Relaxed structures from a DFT study of interstitial O at the asymmetric 86° grain boundary (8 -9 1 5)/(4 -3 -1 -15) in hcp Ru

They can include metastable forms and reference structures, such as a clean host or a free molecule. Learned potentials proposed many of the starting structures, and made any amorphous part.

The boundary with its guests taken out again (Ru232), relaxed in r2SCAN:
232
Lattice="9.7382 0 -0.0101 0.3638 10.6345 -0.0058 -2.3577 3.8868 30.8967" pbc="T T T"
Ru 4.485 9.546 0.02
Ru 7.106 9.277 0.233
Ru 5.614 7.102 0.284
Ru 6.733 4.657 0.548
Ru 8.233 6.833 0.502
Ru 7.856 2.217 0.807
Ru 9.357 4.391 0.766
Ru 0.748 1.951 1.025
Ru 9.348 10.405 1.062
Ru 0.742 7.96 1.314
Ru 2.239 10.138 1.289
Ru 3.367 7.7 1.538
Ru 1.873 5.519 1.585
Ru 4.5 5.253 1.812
Ru 2.998 3.077 1.851
Ru 4.125 0.63 2.114
Ru 5.614 2.811 2.059
Ru 6.735 0.366 2.315
Ru 5.62 8.827 2.37
Ru 6.751 6.375 2.637
Ru 8.233 8.549 2.581
Ru 9.363 6.108 2.831
Ru 7.879 3.926 2.911
Ru 8.989 1.491 3.144
Ru 0.764 3.676 3.109
Ru 1.89 1.225 3.345
Ru 0.756 9.683 3.424
Ru 3.38 9.409 3.615
Ru 1.862 7.249 3.668
Ru 4.501 6.979 3.854
Ru 2.987 4.807 3.95
Ru 4.097 2.335 4.214
Ru 5.613 4.52 4.161
Ru 6.708 2.067 4.414
Ru 5.564 10.521 4.497
Ru 8.201 10.287 4.641
Ru 6.735 8.1 4.75
Ru 9.372 7.822 4.925
Ru 7.884 5.645 4.986
Ru 9.017 3.254 5.237
Ru 0.776 5.41 5.228
Ru 0.38 0.778 5.388
Ru 1.877 2.946 5.516
Ru 1.909 8.99 5.752
Ru 3.336 11.153 5.804
Ru 3.032 6.553 5.94
Ru 4.521 8.699 6.076
Ru 5.61 6.268 6.183
Ru 4.142 4.022 6.293
Ru 6.797 3.745 6.483
Ru 7.881 1.366 6.61
Ru 5.241 1.597 6.643
Ru 9.322 9.538 6.84
Ru 6.713 9.86 6.866
Ru 7.88 7.355 7.081
Ru 0.864 7.177 7.266
Ru 9.034 4.987 7.368
Ru 1.92 4.674 7.494
Ru 2.921 2.142 7.821
Ru 0.373 1.284 7.864
Ru 4.059 5.796 8.172
Ru 4.039 10.202 8.172
Ru 6.632 5.42 8.391
Ru 1.418 9.593 8.523
Ru 5.22 3.386 8.6
Ru 5.696 8.091 8.567
Ru 7.119 11.669 8.815
Ru 8.078 3.128 8.872
Ru 8.179 9.094 8.992
Ru 0.873 3.271 9.166
Ru 3.133 7.904 9.296
Ru 0.44 7.372 9.676
Ru 4.54 1.42 9.909
Ru 7.698 6.814 9.999
Ru 2.378 11.545 9.985
Ru -0.266 10.976 10.27
Ru 2.358 5.477 10.357
Ru 5.043 6.089 10.359
Ru -0.296 5 10.579
Ru 4.244 9.678 10.839
Ru 6.816 10.298 10.762
Ru 6.831 4.262 10.865
Ru 1.618 9.177 11.073
Ru 4.231 3.731 11.174
Ru 1.675 3.164 11.466
Ru 8.768 8.639 11.474
Ru 8.712 2.583 11.604
Ru 6.11 7.983 11.67
Ru 6.125 1.966 11.944
Ru 3.455 7.375 11.891
Ru 0.874 6.762 12.159
Ru 3.832 11.96 12.203
Ru 1.216 11.408 12.431
Ru 7.971 6.16 12.456
Ru 8.351 10.833 12.729
Ru 5.353 5.543 12.776
Ru 2.744 4.98 12.922
Ru 5.686 10.179 13.033
Ru 0.11 4.379 13.154
Ru 3.099 9.619 13.235
Ru 7.24 3.78 13.441
Ru 0.499 9.02 13.547
Ru 4.607 3.184 13.716
Ru 7.6 8.407 13.787
Ru 1.984 2.589 14.016
Ru 4.975 7.809 14.041
Ru -0.626 2.018 14.259
Ru 2.357 7.209 14.281
Ru -0.256 6.616 14.519
Ru 6.849 12.044 14.501
Ru 6.858 6.028 14.821
Ru 4.22 11.454 14.797
Ru 1.597 10.864 15.022
Ru 4.225 5.426 15.105
Ru 1.61 4.844 15.313
Ru 8.726 10.262 15.303
Ru -1.013 4.243 15.593
Ru 6.102 9.662 15.584
Ru 3.487 9.079 15.792
Ru 6.115 3.642 15.874
Ru 3.492 3.051 16.099
Ru 0.854 8.478 16.075
Ru 0.864 2.462 16.395
Ru 7.968 7.89 16.378
Ru 5.356 7.297 16.615
Ru 8.338 12.488 16.637
Ru 2.738 6.697 16.856
Ru 5.728 11.916 16.88
Ru 0.113 6.099 17.109
Ru 3.105 11.322 17.18
Ru 7.213 5.486 17.349
Ru 0.472 10.725 17.456
Ru 4.614 4.887 17.661
Ru 7.602 10.126 17.742
Ru 2.027 4.327 17.863
Ru 4.969 9.526 17.974
Ru 2.359 8.963 18.12
Ru -0.639 3.672 18.167
Ru -0.259 8.346 18.44
Ru 6.496 3.097 18.466
Ru 3.88 2.545 18.694
Ru 6.838 7.744 18.737
Ru 4.257 7.131 19.005
Ru 1.587 12.54 18.952
Ru 1.602 6.523 19.226
Ru -0.999 11.923 19.293
Ru -1.056 5.867 19.422
Ru 6.037 11.341 19.43
Ru 3.482 10.775 19.722
Ru 6.094 5.329 19.823
Ru 0.881 10.243 20.031
Ru 0.896 4.208 20.134
Ru 3.468 4.827 20.057
Ru 8.008 9.505 20.318
Ru 2.669 8.416 20.537
Ru 5.354 9.028 20.539
Ru 7.978 3.529 20.627
Ru 5.334 2.961 20.911
Ru 0.015 7.692 20.897
Ru 3.172 13.085 20.987
Ru 7.273 7.134 21.22
Ru 4.579 6.601 21.6
Ru 6.839 11.235 21.73
Ru -0.466 5.412 21.904
Ru -0.366 11.377 22.024
Ru 0.593 2.837 22.081
Ru 2.017 6.415 22.33
Ru 2.492 11.119 22.297
Ru 6.294 4.913 22.373
Ru 1.08 9.085 22.505
Ru 3.673 4.304 22.724
Ru 3.654 8.709 22.725
Ru 7.339 13.221 23.033
Ru 4.791 12.364 23.075
Ru 5.793 9.831 23.402
Ru -1.322 9.518 23.528
Ru 6.848 7.328 23.63
Ru -0.167 7.151 23.815
Ru 0.999 4.646 24.03
Ru -1.61 4.968 24.056
Ru 2.471 12.908 24.253
Ru -0.169 13.14 24.286
Ru 0.916 10.76 24.413
Ru 3.57 10.484 24.603
Ru 2.102 8.237 24.713
Ru 3.191 5.807 24.82
Ru 4.68 7.953 24.956
Ru 4.377 3.352 25.092
Ru 5.803 5.516 25.145
Ru 5.835 11.559 25.381
Ru 7.332 13.728 25.508
Ru 6.937 9.095 25.668
Ru -1.305 11.252 25.659
Ru -0.172 8.86 25.91
Ru -1.659 6.684 25.971
Ru 0.978 6.405 26.146
Ru -0.489 4.219 26.255
Ru 2.148 3.985 26.399
Ru 1.004 12.439 26.482
Ru 2.1 9.985 26.735
Ru 3.615 12.171 26.682
Ru 4.726 9.698 26.946
Ru 3.211 7.527 27.042
Ru 5.85 7.256 27.228
Ru 4.332 5.097 27.282
Ru 6.957 4.823 27.472
Ru 5.822 13.281 27.551
Ru 6.948 10.83 27.787
Ru -1.277 13.015 27.752
Ru -0.167 10.58 27.986
Ru -1.651 8.397 28.065
Ru -0.521 5.957 28.315
Ru 0.961 8.131 28.259
Ru 2.092 5.678 28.526
Ru 0.977 14.139 28.581
Ru 2.099 11.694 28.837
Ru 3.587 13.876 28.782
Ru 4.714 11.428 29.045
Ru 3.212 9.252 29.084
Ru 5.839 8.986 29.311
Ru 4.346 6.806 29.359
Ru 5.474 4.367 29.607
Ru 6.97 6.546 29.582
Ru -1.636 4.101 29.834
Ru 6.965 12.554 29.871
Ru -1.645 10.114 30.13
Ru -0.144 12.288 30.089
Ru 0.979 9.848 30.348
Ru -0.521 7.672 30.394
Ru 2.099 7.404 30.612
Ru 0.606 5.228 30.663
Ru 3.227 4.96 30.876
